Relaxed point defects in Be2Cu3Ga3Te8 (P-4)

Each is one defect in a periodic cell, named by the atoms that it adds and removes. Nearby atoms may have rearranged, and its site needn't be the most stable one. Unless it was free, the lattice is the bulk crystal's, which may come from another functional.

One interstitial H atom (Be8Cu12Ga12HTe32, charge +1), loosely relaxed in r2SCAN+rVV10:
65
Lattice="-11.8192 0 0 0 -11.8192 0 -5.9096 -5.9096 11.7989" pbc="T T T"
Be -5.895 -11.816 -0.001
Be -8.842 -8.88 0.003
Be -2.986 -8.853 0.028
Be -8.842 -2.964 0.018
Be -2.927 -2.969 0.017
Be -11.787 -0.026 0.027
Te -10.345 -10.315 1.345
Te -4.454 -10.321 1.349
Te -7.343 -7.426 1.332
Te -1.434 -7.43 1.33
Te -10.36 -4.402 1.334
Te -4.447 -4.401 1.339
Te -7.342 -1.498 1.343
Te -1.437 -1.517 1.347
Cu -11.814 -8.881 2.839
Cu -5.901 -8.864 2.848
Ga -8.85 -5.912 2.849
Cu -5.895 -2.953 2.843
Ga -8.851 -11.813 2.892
Ga -2.945 -11.828 2.883
Ga -2.924 -5.903 2.855
Cu -11.8 -2.961 2.851
Te -10.318 -13.388 4.386
Te -4.423 -13.384 4.389
Te -13.285 -10.268 4.382
Te -7.373 -10.241 4.407
Te -4.379 -7.492 4.356
Te -10.352 -7.448 4.357
Te -13.292 -4.345 4.382
Te -7.392 -4.344 4.365
Ga -5.831 -5.874 5.789
Ga -11.817 -11.839 5.888
Ga -5.899 -11.828 5.9
Cu -14.75 -8.874 5.902
Cu -8.965 -8.906 5.851
Ga -11.825 -5.909 5.891
Cu -8.848 -2.959 5.904
Cu -2.958 -2.967 5.901
Te -7.375 -7.478 7.339
Te -13.364 -13.318 7.416
Te -7.457 -13.303 7.419
Te -10.266 -10.371 7.438
Te -4.324 -10.36 7.418
Te -13.365 -7.392 7.416
Te -4.345 -4.455 7.423
Te -10.246 -4.448 7.414
H -7.425 -5.939 8.367
Ga -11.807 -14.784 8.922
Ga -5.883 -14.758 8.911
Cu -14.742 -11.832 8.949
Cu -8.847 -11.836 8.949
Ga -11.82 -8.873 8.912
Cu -14.756 -5.923 8.944
Ga -5.84 -8.934 8.986
Cu -8.843 -5.918 8.996
Te -13.318 -16.287 10.457
Te -7.386 -16.255 10.506
Te -16.189 -13.286 10.462
Te -10.3 -13.281 10.459
Te -13.316 -10.365 10.469
Te -7.414 -10.391 10.475
Te -16.192 -7.367 10.471
Te -10.292 -7.387 10.467
Be -17.702 -11.839 11.796
Be -11.802 -11.824 11.797

One interstitial H atom (Be8Cu12Ga12HTe32, charge -1), loosely relaxed in r2SCAN+rVV10:
65
Lattice="-11.8192 0 0 0 -11.8192 0 -5.9096 -5.9096 11.7989" pbc="T T T"
Be -2.936 -8.887 0.006
Be -11.814 -5.933 0.003
Be -5.897 -5.947 0.016
Be -6.554 -11.287 0.649
Te -10.401 -10.302 1.294
Te -1.432 -7.444 1.345
Te -10.37 -4.438 1.345
Te -4.413 -4.439 1.332
Te -7.349 -1.7 1.314
Te -1.44 -1.548 1.336
Te -4.423 -10.261 1.398
Te -7.355 -7.449 1.358
H -7.399 -10.634 1.565
Ga -8.581 -11.64 2.632
Ga -2.949 -11.846 2.868
Cu -11.819 -8.9 2.867
Cu -5.836 -8.786 2.938
Ga -8.857 -5.939 2.884
Ga -2.899 -5.898 2.886
Cu -5.867 -3.046 2.877
Cu -11.736 -2.909 2.871
Te -10.224 -13.27 4.296
Te -4.419 -13.411 4.385
Te -13.29 -10.304 4.394
Te -10.326 -7.509 4.398
Te -4.346 -7.423 4.441
Te -7.397 -4.38 4.405
Te -13.235 -4.336 4.381
Te -7.317 -10.217 4.459
Ga -11.767 -11.889 5.85
Ga -5.887 -11.843 5.909
Cu -14.721 -8.882 5.923
Cu -8.869 -8.889 5.946
Ga -11.803 -5.929 5.905
Ga -5.908 -5.922 5.909
Cu -14.76 -2.994 5.896
Cu -8.911 -2.937 5.859
Te -13.346 -13.334 7.396
Te -7.455 -13.335 7.403
Te -10.264 -10.4 7.419
Te -4.32 -10.365 7.418
Te -7.448 -7.407 7.432
Te -10.236 -4.456 7.421
Te -4.35 -4.456 7.427
Te -13.315 -7.425 7.451
Ga -11.806 -14.808 8.918
Ga -5.901 -14.787 8.925
Cu -14.736 -11.854 8.915
Cu -8.85 -11.866 8.936
Ga -5.895 -8.904 8.918
Cu -14.78 -5.966 8.925
Ga -11.71 -8.874 8.97
Cu -8.872 -5.964 8.96
Te -13.417 -16.234 10.418
Te -16.228 -13.242 10.441
Te -13.291 -10.417 10.438
Te -7.416 -16.302 10.455
Te -10.297 -13.309 10.465
Te -7.396 -10.419 10.452
Te -16.205 -7.412 10.465
Te -10.264 -7.404 10.502
Be -8.838 -8.899 11.741
Be -14.824 -14.746 11.759
Be -14.777 -8.964 11.772
Be -5.911 -5.945 11.796

One interstitial H atom (Be16Cu24Ga24HTe64, atomic moments summing to 0.7 μB), relaxed in r2SCAN+rVV10:
129
Lattice="0 11.8192 -11.7989 11.8192 0 -11.7989 -11.8192 0 -11.7989" pbc="T T T"
Te 1.485 10.236 -31.031
Ga -0.032 11.757 -29.524
Te 1.55 7.377 -27.977
Te -1.587 10.327 -27.973
Te 4.363 10.33 -27.985
Ga -0.003 2.951 -26.481
Cu 2.955 5.906 -26.452
Ga -5.906 8.874 -26.47
Ga -0.007 8.862 -26.482
Ga 5.917 8.855 -26.483
Cu -8.864 11.817 -26.455
Cu 8.868 11.808 -26.451
Cu -2.955 5.91 -26.447
Cu 2.989 11.769 -26.418
Te 1.507 4.453 -24.939
Te -1.516 7.37 -24.931
Te 4.4 7.365 -24.939
Te -4.404 10.371 -24.921
Te 1.499 10.356 -24.925
Te 7.422 10.354 -24.938
Be -5.908 5.914 -23.585
Be -0.003 5.91 -23.601
Be -8.867 8.882 -23.571
Be -2.961 8.867 -23.585
Be 2.956 8.867 -23.602
Be 5.913 11.812 -23.6
Te 1.447 1.499 -22.281
Te -1.468 4.404 -22.27
Te 4.472 4.393 -22.277
Te 1.443 7.443 -22.276
Te 7.361 7.417 -22.263
Te 4.458 10.306 -22.262
Te 10.368 10.299 -22.266
Te -4.464 7.428 -22.245
Te -7.371 10.337 -22.224
Te -1.461 10.309 -22.246
Cu -0.036 2.92 -20.799
Ga 2.978 5.938 -20.782
Cu 5.909 8.861 -20.751
Ga 2.947 0.045 -20.687
Cu 5.844 2.943 -20.686
Ga -2.953 5.919 -20.714
Cu -5.915 8.877 -20.734
Cu -0.009 8.865 -20.739
Ga 8.867 11.813 -20.731
Te 1.439 4.393 -19.347
Te -1.481 1.546 -19.215
Te -4.424 4.343 -19.221
Te 7.4 4.347 -19.222
Te -7.391 7.46 -19.212
Te -1.493 7.477 -19.201
Te 4.428 7.461 -19.214
Te 10.333 7.462 -19.214
Te -4.461 10.3 -19.197
Te 1.484 10.26 -19.215
Te 7.393 10.258 -19.222
Te 4.288 1.666 -19.095
Ga 5.864 0.056 -17.702
Cu -2.961 2.94 -17.705
Cu 8.861 2.955 -17.691
Ga -5.907 5.898 -17.707
Ga 0.015 5.889 -17.704
Ga 5.947 5.922 -17.713
Cu -8.867 8.852 -17.695
Cu -2.979 8.88 -17.701
Cu 2.955 8.865 -17.699
Cu 8.855 8.856 -17.707
Ga -0.003 11.818 -17.707
Ga 5.91 11.815 -17.709
Cu 2.662 3.171 -17.473
H 1.693 4.061 -16.593
Te -4.356 1.466 -16.181
Te 7.472 1.467 -16.174
Te -7.466 4.431 -16.181
Te -1.551 4.414 -16.193
Te 10.26 4.436 -16.176
Te -4.35 7.372 -16.184
Te 1.572 7.37 -16.184
Te 7.474 7.394 -16.171
Te -1.554 10.34 -16.183
Te 4.357 10.343 -16.183
Te 1.503 1.337 -16.127
Te 4.424 4.482 -16.141
Ga -0.007 2.932 -14.685
Ga -5.909 2.952 -14.684
Ga 5.94 2.952 -14.666
Cu -2.944 5.895 -14.664
Ga 0.007 8.852 -14.695
Cu -2.959 0.003 -14.64
Cu 2.975 5.934 -14.624
Te 1.518 4.439 -13.155
Te -7.42 1.454 -13.14
Te -1.528 1.457 -13.112
Te 4.407 1.456 -13.137
Te 10.306 1.453 -13.138
Te -4.392 4.447 -13.144
Te 7.427 4.458 -13.123
Te -1.505 7.357 -13.147
Te 4.407 7.392 -13.106
Te 1.512 10.355 -13.145
Be -5.916 0.007 -11.782
Be -0.011 0 -11.789
Be -2.975 2.95 -11.773
Be 8.86 2.949 -11.797
Be -8.866 2.954 -11.805
Be 2.953 2.951 -11.799
Be -5.9 5.905 -11.812
Be 0.006 5.894 -11.815
Be -2.951 8.853 -11.803
Be -0.002 11.804 -11.813
Te 1.449 1.51 -10.459
Te 7.359 1.506 -10.462
Te -1.447 4.394 -10.464
Te 4.457 4.393 -10.46
Te 1.449 7.408 -10.466
Te -4.498 1.526 -10.42
Cu 5.908 2.949 -8.951
Cu -0.008 8.847 -8.96
Ga -2.968 0.007 -8.917
Ga 2.954 -0.001 -8.926
Cu -0.002 2.953 -8.946
Ga -2.949 5.905 -8.932
Ga 2.955 5.906 -8.923
Te -1.487 1.561 -7.412
Te 4.426 1.556 -7.416
Te 1.484 4.348 -7.414
Cu 2.954 2.95 -5.897
Ga -0.004 5.903 -5.906
Te 1.553 1.471 -4.382
